Relaxed structures from a DFT study of an adlayer of atomic I on Si-terminated PtSi(011) (axes b < a < c)

They can include metastable forms and reference structures, such as a clean host or a free molecule. Learned potentials proposed many of the starting structures, and made any amorphous part.

A slab (I14Pt48Si48), relaxed in rev-vdW-DF2 with the first 48 atoms held:
110
Lattice="13.2958 0 0 -5.9615 11.8844 0 0 0 25" pbc="T T F"
Si 6.135 1.099 6
Si 12.101 1.52 6
Si 1.321 4.07 6
Si 7.286 4.491 6
Si -3.494 7.041 6
Si 2.472 7.462 6
Si 4.988 10.012 6
Si -2.342 10.433 6
Pt 3.877 0.831 6.859
Pt 8.06 2.352 6.859
Pt -0.938 3.802 6.859
Pt 3.245 5.323 6.859
Pt 7.544 6.773 6.859
Pt -1.569 8.294 6.859
Pt 2.729 9.744 6.859
Pt 6.912 11.265 6.859
Pt 10.164 0.376 7.21
Pt 1.167 1.826 7.21
Pt 5.35 3.347 7.21
Pt 9.648 4.797 7.21
Pt 0.535 6.318 7.21
Pt 4.834 7.768 7.21
Pt -4.279 9.289 7.21
Pt 0.019 10.739 7.21
Si 7.906 0.108 8.069
Si 10.422 2.658 8.069
Si 3.091 3.079 8.069
Si 5.607 5.629 8.069
Si -1.723 6.051 8.069
Si 0.793 8.601 8.069
Si 6.758 9.022 8.069
Si -4.021 11.572 8.069
Si 4.608 0.151 9.099
Si 7.124 2.701 9.099
Si -0.206 3.122 9.099
Si 2.31 5.672 9.099
Si 8.275 6.093 9.099
Si -2.505 8.643 9.099
Si 3.461 9.065 9.099
Si 5.977 11.615 9.099
Pt 0.567 0.984 9.958
Pt 4.866 2.433 9.958
Pt 9.049 3.955 9.958
Pt 0.051 5.405 9.958
Pt 4.234 6.926 9.958
Pt 8.533 8.376 9.958
Pt -0.58 9.897 9.958
Pt 3.719 11.347 9.958
Pt 6.349 4.942 10.246
Pt 5.818 9.367 10.248
Pt 6.968 0.442 10.298
Pt 11.15 1.981 10.269
Pt 2.166 3.426 10.277
Pt -2.698 6.393 10.261
Pt 1.533 7.916 10.272
Pt -3.287 10.871 10.303
Si -1.956 4.279 11.109
Si 4.104 4.66 11.144
Si -0.729 7.616 11.096
Si 7.772 10.573 11.137
Si 2.928 1.269 11.169
Si 8.907 1.672 11.188
Si 6.554 7.224 11.15
Si 1.736 10.192 11.187
Si -0.424 1.263 12.226
Si 5.656 1.659 12.21
Si 8.084 4.236 12.248
Si 0.782 4.628 12.23
Si 3.235 7.219 12.228
Si 9.231 7.633 12.248
Si 4.376 10.604 12.215
Si -1.605 10.197 12.257
Pt 5.748 4.076 12.934
Pt 10.559 1.065 12.982
Pt 1.571 2.431 12.959
Pt 0.934 6.94 12.994
Pt 5.228 8.421 12.954
Pt 10.1 5.402 13.069
Pt -3.927 10.005 13.107
Pt 0.39 11.3 13.062
Pt -1.158 3.438 13.189
Pt 3.067 4.981 13.31
Pt -1.723 7.908 13.252
Pt 6.686 10.887 13.252
Pt 3.687 0.571 13.395
Pt 7.903 1.952 13.392
Pt 7.268 6.528 13.355
Pt 2.49 9.414 13.379
Si 1.305 0.305 14.144
Si 4.013 2.811 14.149
Si -0.896 5.711 14.069
Si 0.218 9.074 14.217
Si 9.932 3.107 14.256
Si 4.962 6.25 14.344
Si 7.411 8.784 14.261
Si 2.601 11.668 14.418
I -2.992 8.764 15.539
I 5.164 11.516 15.478
I 6.447 2.807 15.609
I 8.603 5.663 15.574
I 3.41 8.168 15.692
I 2.506 3.855 15.932
I 4.441 0.041 16.013
I -0.631 5.361 16.509
I 0.923 0.673 16.617
I 10.124 2.839 16.829
I 0.195 8.817 16.788
I 7.102 8.91 16.818
I 2.105 11.744 16.994
I 5.328 5.731 17.055

A slab (I14Pt48Si48), relaxed in rev-vdW-DF2 with the first 48 atoms held:
110
Lattice="13.2958 0 0 -5.9615 11.8844 0 0 0 25" pbc="T T F"
Si 6.135 1.099 6
Si 12.101 1.52 6
Si 1.321 4.07 6
Si 7.286 4.491 6
Si -3.494 7.041 6
Si 2.472 7.462 6
Si 4.988 10.012 6
Si -2.342 10.433 6
Pt 3.877 0.831 6.859
Pt 8.06 2.352 6.859
Pt -0.938 3.802 6.859
Pt 3.245 5.323 6.859
Pt 7.544 6.773 6.859
Pt -1.569 8.294 6.859
Pt 2.729 9.744 6.859
Pt 6.912 11.265 6.859
Pt 10.164 0.376 7.21
Pt 1.167 1.826 7.21
Pt 5.35 3.347 7.21
Pt 9.648 4.797 7.21
Pt 0.535 6.318 7.21
Pt 4.834 7.768 7.21
Pt -4.279 9.289 7.21
Pt 0.019 10.739 7.21
Si 7.906 0.108 8.069
Si 10.422 2.658 8.069
Si 3.091 3.079 8.069
Si 5.607 5.629 8.069
Si -1.723 6.051 8.069
Si 0.793 8.601 8.069
Si 6.758 9.022 8.069
Si -4.021 11.572 8.069
Si 4.608 0.151 9.099
Si 7.124 2.701 9.099
Si -0.206 3.122 9.099
Si 2.31 5.672 9.099
Si 8.275 6.093 9.099
Si -2.505 8.643 9.099
Si 3.461 9.065 9.099
Si 5.977 11.615 9.099
Pt 0.567 0.984 9.958
Pt 4.866 2.433 9.958
Pt 9.049 3.955 9.958
Pt 0.051 5.405 9.958
Pt 4.234 6.926 9.958
Pt 8.533 8.376 9.958
Pt -0.58 9.897 9.958
Pt 3.719 11.347 9.958
Pt 5.811 9.376 10.247
Pt -3.292 10.885 10.248
Pt 6.974 0.455 10.272
Pt 11.165 1.941 10.261
Pt 2.135 3.421 10.299
Pt 6.333 4.957 10.276
Pt -2.666 6.404 10.273
Pt 1.511 7.912 10.297
Si 2.871 1.289 11.136
Si 8.942 1.656 11.11
Si -1.92 4.249 11.098
Si 6.566 7.243 11.143
Si 7.759 10.583 11.15
Si 4.064 4.67 11.163
Si -0.723 7.607 11.189
Si 1.742 10.196 11.189
Si -0.411 1.274 12.248
Si 5.56 1.671 12.227
Si 8.03 4.259 12.23
Si 3.189 7.286 12.209
Si 9.245 7.614 12.228
Si -1.541 10.153 12.216
Si 4.406 10.61 12.248
Si 0.778 4.628 12.256
Pt 5.309 8.448 12.937
Pt 5.712 3.978 12.959
Pt 10.027 5.432 12.996
Pt -3.874 9.937 12.954
Pt 0.458 11.399 12.987
Pt 10.504 1.054 13.068
Pt 1.644 2.463 13.104
Pt 0.871 6.907 13.065
Pt 7.834 1.992 13.192
Pt 3.636 0.463 13.252
Pt -1.21 3.493 13.256
Pt 7.321 6.458 13.308
Pt 3.098 5.034 13.384
Pt -1.759 7.934 13.381
Pt 2.446 9.425 13.39
Pt 6.814 10.908 13.355
Si 3.924 2.79 14.142
Si 9.75 3.245 14.069
Si 4.96 6.323 14.14
Si -1.042 5.751 14.221
Si 1.43 0.166 14.262
Si 7.603 8.722 14.342
Si 2.568 11.756 14.258
Si 0.208 9.048 14.411
I 0.115 2.734 15.547
I -1.084 11.277 15.479
I 3.858 8.511 15.609
I 5.441 11.713 15.575
I -3.285 8.195 15.692
I 6.564 5.446 15.933
I 2.261 5.49 15.986
I 9.328 3.323 16.512
I 4.398 2.629 16.621
I -1.262 5.62 16.796
I -4.281 11.821 16.82
I 2.234 11.815 16.83
I 0.496 8.641 16.988
I 6.97 8.811 17.054

A slab (I14Pt48Si48), relaxed in rev-vdW-DF2 with the first 48 atoms held:
110
Lattice="13.2958 0 0 -5.9615 11.8844 0 0 0 25" pbc="T T F"
Si 6.135 1.099 6
Si 12.101 1.52 6
Si 1.321 4.07 6
Si 7.286 4.491 6
Si -3.494 7.041 6
Si 2.472 7.462 6
Si 4.988 10.012 6
Si -2.342 10.433 6
Pt 3.877 0.831 6.859
Pt 8.06 2.352 6.859
Pt -0.938 3.802 6.859
Pt 3.245 5.323 6.859
Pt 7.544 6.773 6.859
Pt -1.569 8.294 6.859
Pt 2.729 9.744 6.859
Pt 6.912 11.265 6.859
Pt 10.164 0.376 7.21
Pt 1.167 1.826 7.21
Pt 5.35 3.347 7.21
Pt 9.648 4.797 7.21
Pt 0.535 6.318 7.21
Pt 4.834 7.768 7.21
Pt -4.279 9.289 7.21
Pt 0.019 10.739 7.21
Si 7.906 0.108 8.069
Si 10.422 2.658 8.069
Si 3.091 3.079 8.069
Si 5.607 5.629 8.069
Si -1.723 6.051 8.069
Si 0.793 8.601 8.069
Si 6.758 9.022 8.069
Si -4.021 11.572 8.069
Si 4.608 0.151 9.099
Si 7.124 2.701 9.099
Si -0.206 3.122 9.099
Si 2.31 5.672 9.099
Si 8.275 6.093 9.099
Si -2.505 8.643 9.099
Si 3.461 9.065 9.099
Si 5.977 11.615 9.099
Pt 0.567 0.984 9.958
Pt 4.866 2.433 9.958
Pt 9.049 3.955 9.958
Pt 0.051 5.405 9.958
Pt 4.234 6.926 9.958
Pt 8.533 8.376 9.958
Pt -0.58 9.897 9.958
Pt 3.719 11.347 9.958
Pt 6.944 0.441 10.284
Pt 11.159 1.988 10.289
Pt 2.16 3.44 10.27
Pt 6.328 4.933 10.304
Pt -2.687 6.391 10.289
Pt 1.517 7.912 10.251
Pt 5.819 9.364 10.262
Pt -3.273 10.855 10.281
Si 2.904 1.279 11.105
Si 8.896 1.685 11.115
Si 1.716 10.198 11.13
Si 7.798 10.554 11.1
Si -1.957 4.282 11.162
Si 4.11 4.628 11.214
Si 6.547 7.224 11.166
Si -0.728 7.605 11.152
Si -0.429 1.298 12.223
Si 5.598 1.686 12.243
Si 0.764 4.657 12.212
Si 3.263 7.185 12.214
Si -1.581 10.185 12.248
Si 4.4 10.596 12.218
Si 8.056 4.301 12.253
Si 9.241 7.607 12.271
Pt 10.58 0.99 13.034
Pt 1.583 2.478 12.975
Pt 0.937 6.969 12.969
Pt 5.244 8.448 12.986
Pt 5.694 3.976 13.117
Pt 10.12 5.406 13.099
Pt -3.96 9.963 13.111
Pt 0.465 11.372 13.079
Pt -1.118 3.45 13.246
Pt 6.686 10.916 13.162
Pt 3.616 0.542 13.284
Pt 7.961 2.032 13.292
Pt -1.678 7.934 13.346
Pt 2.478 9.392 13.255
Pt 3.052 4.974 13.393
Pt 7.234 6.502 13.362
Si 1.26 0.304 14.048
Si 2.749 11.707 14.124
Si 10.006 3.076 14.224
Si 7.356 8.816 14.233
Si 0.278 9.072 14.248
Si 3.734 2.791 14.265
Si -0.881 5.703 14.331
Si 5.001 6.138 14.4
I 3.707 8.39 15.504
I 8.671 5.797 15.581
I -2.941 8.864 15.606
I -0.952 11.722 15.571
I 6.846 2.809 15.666
I 1.546 5.253 15.694
I 0.353 0.732 16.295
I 2.877 11.609 16.642
I 10.421 2.81 16.708
I 0.498 8.834 16.84
I 7.081 9.008 16.778
I 3.45 2.608 16.852
I 5.272 5.75 16.987
I -1.465 5.929 17.04

A slab (I16Pt48Si48), relaxed in rev-vdW-DF2 with the first 48 atoms held:
112
Lattice="13.2958 0 0 -5.9615 11.8844 0 0 0 25" pbc="T T F"
Si 6.135 1.099 6
Si 12.101 1.52 6
Si 1.321 4.07 6
Si 7.286 4.491 6
Si -3.494 7.041 6
Si 2.472 7.462 6
Si 4.988 10.012 6
Si -2.342 10.433 6
Pt 3.877 0.831 6.859
Pt 8.06 2.352 6.859
Pt -0.938 3.802 6.859
Pt 3.245 5.323 6.859
Pt 7.544 6.773 6.859
Pt -1.569 8.294 6.859
Pt 2.729 9.744 6.859
Pt 6.912 11.265 6.859
Pt 10.164 0.376 7.21
Pt 1.167 1.826 7.21
Pt 5.35 3.347 7.21
Pt 9.648 4.797 7.21
Pt 0.535 6.318 7.21
Pt 4.834 7.768 7.21
Pt -4.279 9.289 7.21
Pt 0.019 10.739 7.21
Si 7.906 0.108 8.069
Si 10.422 2.658 8.069
Si 3.091 3.079 8.069
Si 5.607 5.629 8.069
Si -1.723 6.051 8.069
Si 0.793 8.601 8.069
Si 6.758 9.022 8.069
Si -4.021 11.572 8.069
Si 4.608 0.151 9.099
Si 7.124 2.701 9.099
Si -0.206 3.122 9.099
Si 2.31 5.672 9.099
Si 8.275 6.093 9.099
Si -2.505 8.643 9.099
Si 3.461 9.065 9.099
Si 5.977 11.615 9.099
Pt 0.567 0.984 9.958
Pt 4.866 2.433 9.958
Pt 9.049 3.955 9.958
Pt 0.051 5.405 9.958
Pt 4.234 6.926 9.958
Pt 8.533 8.376 9.958
Pt -0.58 9.897 9.958
Pt 3.719 11.347 9.958
Pt 6.963 0.446 10.282
Pt 11.146 1.967 10.282
Pt 2.148 3.417 10.281
Pt 6.332 4.938 10.282
Pt -2.666 6.388 10.281
Pt 1.517 7.909 10.282
Pt 5.816 9.359 10.283
Pt -3.297 10.881 10.282
Si 2.883 1.288 11.158
Si 8.914 1.669 11.158
Si -1.931 4.26 11.157
Si 4.1 4.64 11.157
Si 6.55 7.231 11.158
Si -0.714 7.611 11.158
Si 1.736 10.202 11.157
Si 7.767 10.582 11.158
Si -0.414 1.306 12.221
Si 5.594 1.702 12.221
Si 8.068 4.278 12.22
Si 0.78 4.673 12.221
Si 3.254 7.248 12.22
Si 9.262 7.644 12.22
Si -1.561 10.22 12.22
Si 4.448 10.615 12.22
Pt 10.564 1.061 13.048
Pt 1.599 2.49 13.048
Pt 5.752 4.033 13.047
Pt 10.081 5.462 13.047
Pt 0.936 7.004 13.048
Pt 5.267 8.433 13.049
Pt -3.878 9.975 13.047
Pt 0.452 11.405 13.048
Pt 3.643 0.562 13.324
Pt 7.923 2.022 13.324
Pt -1.173 3.533 13.324
Pt 3.11 4.992 13.324
Pt 7.311 6.504 13.324
Pt -1.705 7.964 13.324
Pt 2.496 9.475 13.323
Pt 6.777 10.935 13.324
Si 1.4 0.21 14.266
Si 3.802 2.831 14.267
Si 9.88 3.182 14.267
Si -1.013 5.802 14.266
Si 5.067 6.152 14.265
Si 7.47 8.773 14.267
Si 0.253 9.124 14.266
Si 2.654 11.745 14.266
I 0.102 2.733 15.595
I 6.634 2.802 15.595
I 8.582 5.702 15.596
I 1.822 5.774 15.594
I -2.994 8.743 15.594
I 3.769 8.675 15.596
I -1.048 11.645 15.596
I 5.49 11.716 15.595
I 3.415 2.818 16.899
I 10.04 2.832 16.897
I -1.397 5.789 16.896
I 5.225 5.804 16.898
I 0.412 8.775 16.895
I 7.084 8.759 16.898
I -4.404 11.746 16.896
I 2.269 11.73 16.895
